Relaxed structures: Pm-3m SrZrO3(100) on P-3m1 TiS2(0001)

3 cells of SrZrO3(100) on 5 of TiS2(0001), with [011] along [1-100]; the film is strained by +0.9% and −2.9% in the plane and +0.7% along its normal. The learned potential PET-MAD placed the film on the substrate, for up to three pairs of terminations. DFT then relaxed up to 6 Å on each side of the interface, with the rest of the substrate held and the rest of the film rigid, and the same atoms of each slab alone.

The interface (45 O, 40 S, 15 Sr, 20 Ti and 15 Zr atoms), relaxed in r2SCAN+rVV10:
135
Lattice="0 5.9101 0 -8.5304 -2.955 0 0 0 56" pbc="T T F"
S -6.826 -1.976 7.274
S -5.12 0.979 7.274
S -1.708 0.979 7.274
S -3.414 3.934 7.274
S -0.002 3.934 7.274
Ti -6.829 -0.013 8.685
Ti -3.417 -0.013 8.685
Ti -5.123 2.942 8.685
Ti -1.711 2.942 8.685
Ti -0.005 5.897 8.685
S -5.12 -0.99 10.089
S -6.826 1.965 10.089
S -3.414 1.965 10.089
S -0.002 1.965 10.089
S -1.708 4.92 10.089
S -6.824 -1.97 12.999
S -5.118 0.985 12.999
S -1.706 0.985 12.999
S -3.412 3.94 12.999
S 0 3.94 12.999
Ti -6.824 0 14.406
Ti -3.412 0 14.406
Ti 0 0 14.406
Ti -5.118 2.955 14.406
Ti -1.706 2.955 14.406
S -5.118 -0.985 15.812
S -6.824 1.97 15.812
S -3.412 1.97 15.812
S 0 1.97 15.812
S -1.706 4.925 15.812
S -6.824 -1.97 18.723
S -5.118 0.985 18.723
S -1.706 0.985 18.723
S -3.412 3.94 18.723
S 0 3.94 18.723
Ti -6.824 0 20.13
Ti -3.412 0 20.13
Ti 0 0 20.13
Ti -5.118 2.955 20.13
Ti -1.706 2.955 20.13
S -5.118 -0.985 21.536
S -6.824 1.97 21.536
S -3.412 1.97 21.536
S 0 1.97 21.536
S -1.706 4.925 21.536
S -8.517 1.085 24.448
S -1.697 1.088 24.446
S -6.799 -1.882 24.472
S -5.107 1.083 24.484
S -3.413 4.029 24.473
Ti -3.369 0.09 25.846
Ti -6.845 0.085 25.852
Ti -0.007 0.113 25.858
Ti -5.107 3.032 25.882
Ti -1.677 3.069 25.855
S -8.515 -0.884 27.274
S -5.102 -0.882 27.278
S -6.825 2.063 27.287
S -3.378 2.065 27.294
S -1.691 5.029 27.272
O -0.722 3.671 29.925
O -6.539 -2.135 30.044
Zr -5.069 -0.707 30.149
Zr -7.904 2.252 30.097
Zr -2.215 2.272 30.118
O -3.613 3.765 30.142
O -0.855 0.727 30.219
O -6.451 0.805 30.379
O -3.654 0.795 30.435
Sr -7.904 -0.707 31.985
Sr -2.236 -0.681 32.033
Sr -5.045 2.266 32.042
O -5.153 -0.985 32.132
O -7.987 2.275 32.105
O -2.057 2.5 32.099
O -3.649 0.801 33.892
O -6.761 -1.897 34.239
Zr -5.085 -0.673 34.179
O -1.07 0.478 34.235
O -6.23 1.075 34.185
Zr -2.186 2.242 34.181
Zr -7.913 2.258 34.193
O -0.504 3.439 34.251
O -3.614 3.755 34.288
Sr -7.906 -0.699 36.252
O -5.063 -0.699 36.252
Sr -2.219 -0.699 36.252
O -7.906 2.256 36.252
Sr -5.063 2.256 36.252
O -2.219 2.256 36.252
O -6.484 -2.177 38.336
Zr -5.063 -0.699 38.336
O -6.484 0.778 38.336
O -3.641 0.778 38.336
O -0.797 0.778 38.336
Zr -7.906 2.256 38.336
Zr -2.219 2.256 38.336
O -3.641 3.733 38.336
O -0.797 3.733 38.336
Sr -7.906 -0.699 40.42
O -5.063 -0.699 40.42
Sr -2.219 -0.699 40.42
O -7.906 2.256 40.42
Sr -5.063 2.256 40.42
O -2.219 2.256 40.42
O -6.484 -2.177 42.504
Zr -5.063 -0.699 42.504
O -6.484 0.778 42.504
O -3.641 0.778 42.504
O -0.797 0.778 42.504
Zr -7.906 2.256 42.504
Zr -2.219 2.256 42.504
O -3.641 3.733 42.504
O -0.797 3.733 42.504
Sr -7.9 -0.526 44.526
Sr -2.213 -0.526 44.526
Sr -5.057 2.429 44.526
O -5.065 -0.814 44.573
O -7.908 2.141 44.573
O -2.221 2.141 44.573
O -6.532 0.685 46.64
O -3.592 0.683 46.637
O -0.845 0.685 46.64
O -6.435 3.638 46.637
O -3.688 3.64 46.64
O -0.748 3.638 46.637
Zr -5.059 -0.692 46.696
Zr -7.903 2.263 46.696
Zr -2.216 2.263 46.696
Sr -7.888 -0.491 48.491
Sr -2.201 -0.491 48.491
Sr -5.044 2.464 48.491
O -5.082 -0.914 48.739
O -7.926 2.041 48.739
O -2.239 2.041 48.739

The strained slab of Pm-3m SrZrO3(100) alone (45 O, 15 Sr and 15 Zr atoms), relaxed in r2SCAN+rVV10:
75
Lattice="0 5.9101 0 -8.5304 -2.955 0 0 0 32" pbc="T T F"
O -0.736 3.743 6.474
O -6.514 -2.15 6.661
O -3.626 3.767 6.804
Zr -5.068 -0.704 6.888
Zr -7.916 2.272 6.85
Zr -2.167 2.342 6.885
O -6.451 0.814 7.05
O -3.624 0.823 7.098
O -0.803 0.803 7.095
Sr -5.04 2.264 8.713
O -5.152 -0.966 8.84
Sr -7.883 -0.651 8.751
Sr -2.243 -0.615 8.772
O -7.957 2.179 8.84
O -2.035 2.655 8.834
O -3.637 0.847 10.531
O -6.731 -1.875 10.941
Zr -5.066 -0.632 10.909
O -1.034 0.538 10.928
O -6.222 1.091 10.948
Zr -7.899 2.282 10.925
Zr -2.183 2.282 10.908
O -0.5 3.474 11.016
O -3.587 3.816 11.05
Sr -7.897 -0.666 12.978
O -5.053 -0.666 12.978
Sr -2.21 -0.666 12.978
O -7.897 2.289 12.978
Sr -5.053 2.289 12.978
O -2.21 2.289 12.978
O -6.475 -2.144 15.062
Zr -5.053 -0.666 15.062
O -6.475 0.811 15.062
O -3.632 0.811 15.062
O -0.788 0.811 15.062
Zr -7.897 2.289 15.062
Zr -2.21 2.289 15.062
O -3.632 3.766 15.062
O -0.788 3.766 15.062
Sr -7.897 -0.666 17.147
O -5.053 -0.666 17.147
Sr -2.21 -0.666 17.147
O -7.897 2.289 17.147
Sr -5.053 2.289 17.147
O -2.21 2.289 17.147
O -6.475 -2.144 19.231
Zr -5.053 -0.666 19.231
O -6.475 0.811 19.231
O -3.632 0.811 19.231
O -0.788 0.811 19.231
Zr -7.897 2.289 19.231
Zr -2.21 2.289 19.231
O -3.632 3.766 19.231
O -0.788 3.766 19.231
O -5.055 -0.781 21.299
Sr -7.891 -0.493 21.253
Sr -2.204 -0.493 21.253
O -7.899 2.174 21.299
O -2.212 2.174 21.299
Sr -5.047 2.462 21.253
Zr -5.05 -0.659 23.422
O -6.522 0.718 23.367
O -3.582 0.716 23.363
O -0.835 0.718 23.367
Zr -7.893 2.296 23.422
Zr -2.206 2.296 23.422
O -6.426 3.671 23.363
O -3.679 3.673 23.367
O -0.739 3.671 23.363
Sr -7.878 -0.458 25.217
Sr -2.191 -0.458 25.217
Sr -5.035 2.497 25.217
O -5.073 -0.881 25.466
O -7.916 2.074 25.466
O -2.229 2.074 25.466

The interface (45 O, 40 S, 15 Sr, 20 Ti and 15 Zr atoms), relaxed in r2SCAN+rVV10:
135
Lattice="0 5.9101 0 -8.5304 -2.955 0 0 0 56" pbc="T T F"
S -6.826 -1.976 7.362
S -5.12 0.979 7.362
S -1.708 0.979 7.362
S -3.414 3.934 7.362
S -0.002 3.934 7.362
Ti -6.829 -0.013 8.773
Ti -3.417 -0.013 8.773
Ti -5.123 2.942 8.773
Ti -1.711 2.942 8.773
Ti -0.005 5.897 8.773
S -5.12 -0.99 10.177
S -6.826 1.965 10.177
S -3.414 1.965 10.177
S -0.002 1.965 10.177
S -1.708 4.92 10.177
S -6.824 -1.97 13.088
S -5.118 0.985 13.088
S -1.706 0.985 13.088
S -3.412 3.94 13.088
S 0 3.94 13.088
Ti -6.824 0 14.494
Ti -3.412 0 14.494
Ti 0 0 14.494
Ti -5.118 2.955 14.494
Ti -1.706 2.955 14.494
S -5.118 -0.985 15.901
S -6.824 1.97 15.901
S -3.412 1.97 15.901
S 0 1.97 15.901
S -1.706 4.925 15.901
S -6.824 -1.97 18.811
S -5.118 0.985 18.811
S -1.706 0.985 18.811
S -3.412 3.94 18.811
S 0 3.94 18.811
Ti -6.824 0 20.218
Ti -3.412 0 20.218
Ti 0 0 20.218
Ti -5.118 2.955 20.218
Ti -1.706 2.955 20.218
S -5.118 -0.985 21.625
S -6.824 1.97 21.625
S -3.412 1.97 21.625
S 0 1.97 21.625
S -1.706 4.925 21.625
S -6.819 -1.968 24.547
S -8.528 0.997 24.546
S -1.708 0.993 24.547
S -5.117 0.991 24.552
S -3.414 3.95 24.55
Ti -8.529 -2.942 25.945
Ti -6.828 0.003 25.942
Ti -3.412 0.009 25.946
Ti -5.117 2.961 25.948
Ti -1.703 2.961 25.928
S -8.527 -0.976 27.355
S -5.119 -0.96 27.371
S -6.819 1.988 27.374
S -3.401 1.977 27.373
S -1.702 4.923 27.37
O -7.265 -2.137 30.139
O -4.84 0.807 30.068
O -1.311 3.145 30.052
Sr -4.712 3.309 30.132
Sr -7.332 0.395 30.238
Sr -1.45 0.681 30.166
O -3.334 4.685 31.753
Zr -4.46 0.527 32.044
Zr -1.667 3.492 32.025
O -0.353 5.137 32
O -2.779 1.71 32.059
Zr -7.324 -2.346 32.181
O -5.718 2.248 32.264
O -6.03 -0.735 32.374
O -0.115 2.182 32.447
O -4.322 0.495 34.177
Sr -7.321 0.637 34.2
Sr -1.639 0.59 34.22
O -7.404 3.314 34.232
Sr -4.476 3.6 34.209
O -1.814 3.666 34.153
Zr -7.338 -2.388 36.259
O -5.916 -0.91 36.259
O -3.072 -0.91 36.259
Zr -4.494 0.567 36.259
O -5.916 2.045 36.259
O -3.072 2.045 36.259
O -0.229 2.045 36.259
Zr -1.651 3.522 36.259
O -0.229 5 36.259
O -7.338 -2.388 38.343
Sr -7.338 0.567 38.343
O -4.494 0.567 38.343
Sr -1.651 0.567 38.343
Sr -4.494 3.522 38.343
O -1.651 3.522 38.343
Zr -7.338 -2.388 40.427
O -5.916 -0.91 40.427
O -3.072 -0.91 40.427
Zr -4.494 0.567 40.427
O -5.916 2.045 40.427
O -3.072 2.045 40.427
O -0.229 2.045 40.427
Zr -1.651 3.522 40.427
O -0.229 5 40.427
O -7.338 -2.388 42.511
Sr -7.338 0.567 42.511
O -4.494 0.567 42.511
Sr -1.651 0.567 42.511
Sr -4.494 3.522 42.511
O -1.651 3.522 42.511
Zr -7.337 -2.389 44.57
O -5.905 -0.919 44.576
O -3.062 -0.905 44.568
Zr -4.493 0.567 44.57
O -5.906 2.05 44.568
O -3.061 2.036 44.576
O -0.219 2.05 44.568
Zr -1.65 3.522 44.57
O -0.218 4.991 44.576
O -7.333 -2.391 46.667
O -4.489 0.564 46.667
O -1.646 3.519 46.667
Sr -7.342 0.568 46.774
Sr -1.656 0.568 46.774
Sr -4.499 3.523 46.774
Zr -7.338 -2.392 48.634
O -5.911 -0.917 48.63
O -3.069 -0.914 48.613
Zr -4.495 0.563 48.634
O -5.912 2.041 48.613
O -3.067 2.037 48.63
O -0.225 2.041 48.613
Zr -1.651 3.518 48.634
O -0.224 4.993 48.63

The strained slab of Pm-3m SrZrO3(100) alone (45 O, 15 Sr and 15 Zr atoms), relaxed in r2SCAN+rVV10:
75
Lattice="0 5.9101 0 -8.5304 -2.955 0 0 0 32" pbc="T T F"
O -4.819 0.286 6.696
O -1.26 3.877 6.713
O -7.311 3.323 6.787
Sr -1.55 0.425 6.914
Sr -7.317 0.734 6.921
Sr -4.681 3.713 6.974
O -3.093 2.092 8.157
O -3.03 -0.866 8.717
Zr -4.487 0.651 8.678
Zr -1.633 3.476 8.676
Zr -7.353 -2.388 8.828
O -0.529 1.703 8.809
O -6.156 -0.656 8.882
O -5.642 2.354 8.942
O -8.474 1.739 9.026
O -4.362 0.586 10.821
O -1.825 3.383 10.816
O -7.362 -2.278 10.901
Sr -7.296 0.52 10.903
Sr -1.648 0.603 10.949
Sr -4.479 3.579 10.946
Zr -7.338 -2.384 12.926
O -5.916 -0.907 12.926
O -3.072 -0.907 12.926
Zr -4.494 0.571 12.926
O -5.916 2.048 12.926
O -3.072 2.048 12.926
O -0.229 2.048 12.926
Zr -1.651 3.526 12.926
O -0.229 5.003 12.926
O -7.338 -2.384 15.011
Sr -7.338 0.571 15.011
O -4.494 0.571 15.011
Sr -1.651 0.571 15.011
Sr -4.494 3.526 15.011
O -1.651 3.526 15.011
Zr -7.338 -2.384 17.095
O -5.916 -0.907 17.095
O -3.072 -0.907 17.095
Zr -4.494 0.571 17.095
O -5.916 2.048 17.095
O -3.072 2.048 17.095
O -0.229 2.048 17.095
Zr -1.651 3.526 17.095
O -0.229 5.003 17.095
O -7.338 -2.384 19.179
Sr -7.338 0.571 19.179
O -4.494 0.571 19.179
Sr -1.651 0.571 19.179
Sr -4.494 3.526 19.179
O -1.651 3.526 19.179
Zr -7.337 -2.385 21.237
O -5.905 -0.915 21.244
O -3.063 -0.901 21.235
Zr -4.493 0.57 21.237
O -3.061 2.04 21.244
O -5.906 2.054 21.235
O -0.219 2.054 21.235
Zr -1.65 3.525 21.237
O -0.218 4.995 21.244
O -7.333 -2.387 23.335
O -4.49 0.568 23.335
O -1.646 3.523 23.335
Sr -7.343 0.571 23.441
Sr -1.656 0.572 23.441
Sr -4.499 3.526 23.441
Zr -7.339 -2.388 25.302
O -5.911 -0.914 25.298
O -3.069 -0.91 25.28
Zr -4.495 0.567 25.302
O -5.912 2.045 25.28
O -3.067 2.041 25.298
O -0.225 2.045 25.28
Zr -1.652 3.522 25.302
O -0.224 4.996 25.298
